Relaxed structures: P-6m2 MoP(10-10) on Pnma CaSc2O4(100)

7 cells of MoP(10-10) on 2 of CaSc2O4(100), with [0001] along [010]; the film is strained by −1.3% and −1.8% in the plane and +1.0% along its normal. The learned potential PET-MAD placed the film on the substrate, for up to three pairs of terminations. DFT then relaxed up to 6 Å on each side of the interface, with the rest of the substrate held and the rest of the film rigid, and the same atoms of each slab alone.

The interface (16 Ca, 35 Mo, 64 O, 35 P and 32 Sc atoms), relaxed in r2SCAN+rVV10:
182
Lattice="3.1395 0 0 0 22.2066 0 0 0 46.08" pbc="T T F"
Ca 2.359 9.276 6.938
Ca 2.359 20.379 6.938
O 0.787 7.644 7.076
O 0.787 18.747 7.076
O 0.787 10.876 7.64
O 0.787 21.979 7.64
O 2.355 4.758 8.246
Sc 2.355 6.735 8.235
O 2.355 15.861 8.246
Sc 2.355 17.838 8.235
Sc 2.354 1.167 8.344
Sc 2.354 12.27 8.344
O 0.785 2.292 8.811
O 0.785 13.395 8.811
O 2.356 8.765 9.201
O 2.356 19.868 9.201
Sc 0.786 4.314 9.44
Sc 0.786 15.417 9.44
O 0.788 6.429 9.694
O 0.788 17.532 9.694
Sc 0.787 9.883 9.788
Sc 0.787 20.986 9.788
O 2.355 0.263 10.116
O 2.355 11.366 10.116
O 2.354 3.622 10.914
O 2.354 14.725 10.914
Ca 0.784 1.822 11.281
Ca 2.356 7.175 11.317
Ca 0.784 12.925 11.281
Ca 2.356 18.279 11.317
O 0.785 9.201 11.704
O 0.785 20.305 11.704
O 0.785 5.813 12.478
O 0.785 16.916 12.478
O 2.355 0.845 12.896
Sc 2.355 4.363 12.896
O 2.355 11.948 12.896
Sc 2.355 15.466 12.896
Sc 2.355 9.858 12.982
Sc 2.355 20.961 12.982
O 0.785 3.153 13.454
O 0.785 14.257 13.454
O 2.355 7.95 13.846
O 2.355 19.053 13.846
Sc 0.785 1.245 14.318
Sc 0.785 12.349 14.318
Sc 0.785 6.74 14.404
O 0.785 10.259 14.404
Sc 0.785 17.843 14.404
O 0.785 21.362 14.404
O 2.355 5.29 14.822
O 2.355 16.394 14.822
O 2.355 1.916 15.612
O 2.355 13.019 15.612
Ca 0.785 3.852 15.952
Ca 0.785 14.955 15.952
Ca 2.355 9.404 16.059
Ca 2.355 20.507 16.059
O 0.785 7.467 16.399
O 0.785 18.571 16.399
O 0.785 10.842 17.189
O 0.785 21.945 17.189
Sc 2.355 1.189 17.607
O 2.355 4.707 17.606
Sc 2.355 12.292 17.607
O 2.355 15.81 17.606
Sc 2.355 6.797 17.693
Sc 2.355 17.9 17.693
O 0.785 2.398 18.165
O 0.785 13.502 18.165
O 2.355 8.705 18.557
O 2.355 19.808 18.557
Sc 0.785 4.306 19.028
Sc 0.785 15.41 19.028
O 0.785 6.396 19.115
Sc 0.785 9.915 19.115
O 0.785 17.499 19.115
Sc 0.785 21.018 19.115
O 2.355 0.261 19.533
O 2.355 11.364 19.533
O 2.355 3.6 20.303
O 2.355 14.726 20.317
Ca 0.785 1.651 20.674
Ca 2.355 7.316 20.677
Ca 0.785 12.769 20.656
Ca 2.355 18.433 20.772
O 0.785 9.176 21.038
O 0.785 20.321 21.13
O 0.785 5.796 21.811
O 0.785 16.89 21.923
Sc 2.355 4.367 22.228
O 2.356 11.954 22.327
Sc 2.355 15.443 22.273
O 2.355 0.946 22.435
Sc 2.355 9.813 22.435
Sc 2.355 20.938 22.607
O 0.786 3.203 22.917
O 0.786 14.206 22.915
O 2.355 7.857 23.005
O 2.355 18.945 23.194
Sc 0.785 6.813 23.597
O 0.786 10.204 23.667
Sc 0.786 12.131 23.704
Sc 0.786 1.227 23.785
Sc 0.785 17.831 23.793
O 0.785 21.471 23.785
O 2.355 5.405 24.075
O 2.356 16.344 24.184
Ca 0.786 4.098 25.1
Ca 0.786 14.901 25.09
O 2.356 12.555 25.215
O 2.356 2.193 25.273
P 2.357 8.697 26.898
P 2.357 12.073 26.855
P 2.357 18.201 26.921
P 2.357 2.235 26.989
P 2.357 21.345 26.99
P 2.357 5.463 27.15
P 2.357 15.083 27.299
Mo 0.787 10.373 27.915
Mo 0.787 0.699 28.1
Mo 0.787 7.135 28.079
Mo 0.788 19.79 28.071
Mo 0.787 3.812 28.166
Mo 0.787 13.433 28.206
Mo 0.787 16.708 28.19
P 2.357 10.282 29.809
P 2.357 0.748 29.942
P 2.357 7.127 29.919
P 2.357 19.8 29.909
P 2.357 3.922 29.985
P 2.357 13.432 30.024
P 2.357 16.651 30.001
Mo 0.787 2.322 30.912
Mo 0.787 5.533 30.907
Mo 0.787 8.715 30.876
Mo 0.787 11.828 30.894
Mo 0.787 15.046 30.933
Mo 0.787 18.238 30.924
Mo 0.787 21.372 30.902
P 2.357 2.348 32.775
P 2.357 5.521 32.775
P 2.357 8.693 32.775
P 2.357 11.865 32.775
P 2.357 15.038 32.775
P 2.357 18.21 32.775
P 2.357 21.382 32.775
Mo 0.787 0.762 33.728
Mo 0.787 3.934 33.728
Mo 0.787 7.107 33.728
Mo 0.787 10.279 33.728
Mo 0.787 13.451 33.728
Mo 0.787 16.624 33.728
Mo 0.787 19.796 33.728
P 2.355 0.763 35.598
P 2.355 3.936 35.598
P 2.355 7.108 35.598
P 2.355 10.28 35.598
P 2.355 13.453 35.598
P 2.355 16.625 35.598
P 2.355 19.797 35.598
Mo 0.787 2.348 36.548
Mo 0.787 5.52 36.548
Mo 0.787 8.693 36.548
Mo 0.787 11.865 36.548
Mo 0.787 15.037 36.548
Mo 0.787 18.21 36.548
Mo 0.787 21.382 36.548
P 2.357 2.346 38.451
P 2.357 5.518 38.451
P 2.357 8.69 38.451
P 2.357 11.863 38.451
P 2.357 15.035 38.451
P 2.357 18.207 38.451
P 2.357 21.38 38.451
Mo 0.787 0.761 39.199
Mo 0.787 3.933 39.199
Mo 0.787 7.106 39.199
Mo 0.787 10.278 39.199
Mo 0.787 13.45 39.199
Mo 0.787 16.623 39.199
Mo 0.787 19.795 39.199

The strained slab of P-6m2 MoP(10-10) alone (35 Mo and 35 P atoms), relaxed in r2SCAN+rVV10:
70
Lattice="3.1395 0 0 0 22.2066 0 0 0 25.6" pbc="T T F"
P 2.36 2.345 6.668
P 2.36 5.517 6.668
P 2.36 8.69 6.668
P 2.36 11.862 6.668
P 2.36 15.035 6.668
P 2.36 18.207 6.668
P 2.36 21.379 6.668
Mo 0.79 0.759 7.759
Mo 0.79 3.931 7.759
Mo 0.79 7.104 7.759
Mo 0.79 10.276 7.759
Mo 0.79 13.448 7.759
Mo 0.79 16.621 7.759
Mo 0.79 19.793 7.759
P 2.36 0.759 9.576
P 2.36 3.931 9.576
P 2.36 7.104 9.576
P 2.36 10.276 9.576
P 2.36 13.448 9.576
P 2.36 16.621 9.576
P 2.36 19.793 9.576
Mo 0.79 2.345 10.54
Mo 0.79 5.517 10.54
Mo 0.79 8.69 10.54
Mo 0.79 11.862 10.54
Mo 0.79 15.035 10.54
Mo 0.79 18.207 10.54
Mo 0.79 21.379 10.54
P 2.36 2.345 12.407
P 2.36 5.517 12.407
P 2.36 8.69 12.407
P 2.36 11.862 12.407
P 2.36 15.035 12.407
P 2.36 18.207 12.407
P 2.36 21.379 12.407
Mo 0.79 0.759 13.361
Mo 0.79 3.931 13.361
Mo 0.79 7.104 13.361
Mo 0.79 10.276 13.361
Mo 0.79 13.448 13.361
Mo 0.79 16.621 13.361
Mo 0.79 19.793 13.361
P 2.358 0.76 15.231
P 2.358 3.933 15.231
P 2.358 7.105 15.231
P 2.358 10.277 15.231
P 2.358 13.45 15.231
P 2.358 16.622 15.231
P 2.358 19.794 15.231
Mo 0.79 2.345 16.181
Mo 0.79 5.517 16.181
Mo 0.79 8.69 16.181
Mo 0.79 11.862 16.181
Mo 0.79 15.034 16.181
Mo 0.79 18.207 16.181
Mo 0.79 21.379 16.181
P 2.36 2.342 18.084
P 2.36 5.515 18.084
P 2.36 8.687 18.084
P 2.36 11.86 18.084
P 2.36 15.032 18.084
P 2.36 18.204 18.084
P 2.36 21.377 18.084
Mo 0.79 0.758 18.832
Mo 0.79 3.93 18.832
Mo 0.79 7.103 18.832
Mo 0.79 10.275 18.832
Mo 0.79 13.447 18.832
Mo 0.79 16.62 18.832
Mo 0.79 19.792 18.832
